Computed properties of In4SeS2 (R-3m)

In4SeS2 was modelled from Bi4SeS2 (R-3m; itself a constructed crystal) by replacing Bi by In.

Structure relaxed by r2SCAN+rVV10 in our DFT code. Relaxed separately: rVV10 (our DFT code).

Computing times, on virtual CPUs of a shared AMD EPYC server
Method | k-points | One run
r2SCAN+rVV10 (our DFT code) | 10×10×10 | 1.9 min on 1 CPU
r2SCAN+rVV10 (VASP) | 10×10×10 | not given
rVV10 (our DFT code) | 10×10×10 | 57 s on 1 CPU
r2SCAN+SOC (our DFT code) | 10×10×10 | 90 s on 4 CPUs
mBEEF (VASP) | 10×10×10 | not given
HSE06 (our DFT code) | 10×10×10 | 55 s on 16 CPUs
HISS (our DFT code) | 5×5×5 | 59 s on 2 CPUs
One run is the wall time to compute the 7-atom cell from scratch, at fixed geometry with those k-points, plus any analysis of its bands, orbitals and charges, which differs between methods.

A machine-learned potential finds that this structure, once disturbed, distorts and gains at least 9 meV per atom. The formation energy's elemental references include the S8 molecule. The density of states is a broadened average over interpolated bands, and can be 20% or more from the value at the Fermi level itself.

Property | Method and value
Formation energy (eV/atom) | r2SCAN+rVV10 gives −0.525, rVV10 gives −0.469
Volume per atom (Å³) | r2SCAN+rVV10 gives 24.13, rVV10 gives 26.10
Density of states at E_F (states/eV per atom) | r2SCAN+rVV10 gives 0.37, rVV10 gives 0.42

It has no band gap in r2SCAN+rVV10. It has none in HSE06 either. With 13×13×13 k-points in place of 10×10×10, r2SCAN+rVV10 gives a density of states at E_F of 0.41 states/eV per atom.

The crystal is trigonal (R-3m). Its primitive cell in fractional coordinates:
a, b, c = 3.99, 3.99, 12.462 Å; α, β, γ = 99.21°, 99.21°, 60°
S 0.431 0.431 0.2931
S 0.569 0.569 0.7069
Se 0 0 0
In 0.138 0.138 0.4141
In 0.862 0.862 0.5859
In 0.2857 0.2857 0.8572
In 0.7143 0.7143 0.1428